Relaxed surfaces of Sr4Sb2O (I4/mmm)

Miller indices refer to the conventional cell with roughly a = 5.0 Å, c = 17.3 Å. A slab's termination, or an adsorbate's site, needn't be the most stable one. Unless it was free, the lattice is the bulk crystal's, which may come from another functional.

A (001) slab (3 O, 6 Sb and 12 Sr atoms), relaxed in r2SCAN+rVV10 with the first 7 atoms held:
21
Lattice="4.9569 0 0 0 4.9569 0 0 0 38.4011" pbc="T T F"
Sr 2.478 2.478 16.307
Sb 0 0 16.825
Sr 2.478 0 19.201
Sr 0 2.478 19.201
O 2.478 2.478 19.201
Sb 0 0 21.576
Sr 2.478 2.478 22.094
Sr 0 0 7.781
Sb 2.478 2.478 8.158
O 0 0 10.385
Sr 2.478 0 10.525
Sr 0 2.478 10.525
Sb 2.478 2.478 12.957
Sr 0 0 13.512
Sr 0 0 24.889
Sb 2.478 2.478 25.444
Sr 2.478 0 27.876
Sr 0 2.478 27.876
O 0 0 28.017
Sb 2.478 2.478 30.244
Sr 0 0 30.621
